Relaxed crystal structures

Cr3GaC2 (P63/mmc), relaxed in r2SCAN:
{"group": "P6_3/mmc", "cell": {"a": 2.976, "c": 17.084}, "sites": [["Cr", "2a", 0, 0, 0], ["Cr", "4f", "1/3", "2/3", 0.1271], ["Ga", "2b", 0, 0, 0.25], ["C", "4f", "1/3", "2/3", 0.5704]]}

Cr3GaC2 (P63/mmc), relaxed in PBEsol:
{"group": "P6_3/mmc", "cell": {"a": 2.861, "c": 16.983}, "sites": [["Cr", "2a", 0, 0, 0], ["Cr", "4f", "1/3", "2/3", 0.1279], ["Ga", "2b", 0, 0, 0.25], ["C", "4f", "1/3", "2/3", 0.5705]]}

Cr3GaC2 (P63/mmc), no spin, relaxed in r2SCAN:
{"group": "P6_3/mmc", "cell": {"a": 2.871, "c": 17.066}, "sites": [["Cr", "2a", 0, 0, 0], ["Cr", "4f", "1/3", "2/3", 0.1279], ["Ga", "2b", 0, 0, 0.25], ["C", "4f", "1/3", "2/3", 0.5709]]}

Cr3C2 (Pnma), no spin, relaxed in r2SCAN:
{"group": "Pnma", "cell": {"a": 5.438, "b": 2.789, "c": 11.385}, "sites": [["Cr", "4c", 0.0126, 0.25, 0.4033], ["Cr", "4c", 0.1882, 0.25, 0.7742], ["Cr", "4c", 0.868, 0.25, 0.9314], ["C", "4c", 0.0984, 0.25, 0.203], ["C", "4c", 0.24, 0.25, 0.9521]]}
